Relaxed point defects in Sc3CuPd (P4/nmm)

Each is one defect in a periodic cell, named by the atoms that it adds and removes. Nearby atoms may have rearranged, and its site needn't be the most stable one. Unless it was free, the lattice is the bulk crystal's, which may come from another functional.

One interstitial H atom (Cu8HPd8Sc24, net moment 4.2 μB), relaxed in r2SCAN with the lattice free:
41
Lattice="6.5356 0 0 6.5356 6.5356 0 -16.339 -16.3389 17.7952" pbc="T T T"
Sc 4.135 0.834 1.207
Sc 7.349 0.834 1.207
Sc 7.389 4.102 1.235
Sc 10.63 4.102 1.235
Cu -0.794 -0.84 2.838
Cu 2.474 -0.818 2.833
Cu 5.742 2.507 2.838
Cu 9.01 2.485 2.833
Sc -2.432 -2.434 4.448
Sc 0.845 -2.434 4.448
Sc 0.839 0.834 4.427
Sc 4.109 0.834 4.427
Pd -4.062 -4.079 6.097
Pd -0.794 -4.076 6.09
Pd 2.474 -0.789 6.097
Pd 5.742 -0.792 6.09
Sc -2.427 -2.434 7.748
Sc 0.839 -2.434 7.748
Sc -5.696 -5.702 7.754
Sc -2.427 -5.702 7.754
Sc -7.329 -7.337 10.042
Sc -4.062 -7.336 10.036
Sc -4.062 -4.067 10.036
Sc -0.794 -4.067 10.042
Pd -5.687 -8.97 11.7
Pd -2.436 -8.97 11.7
Pd -5.684 -5.702 11.693
Pd -2.439 -5.702 11.693
Sc -7.329 -10.608 13.342
Sc -7.329 -7.331 13.342
Sc -10.597 -10.602 13.363
Sc -4.062 -7.337 13.363
Cu -8.946 -12.237 14.957
Cu -5.713 -12.237 14.957
Cu -8.924 -8.97 14.952
Cu -5.735 -8.97 14.952
Sc -10.597 -13.898 16.583
Sc -7.329 -13.858 16.554
Sc -7.329 -10.617 16.554
Sc -4.062 -10.577 16.583
H -10.597 -15.505 17.793
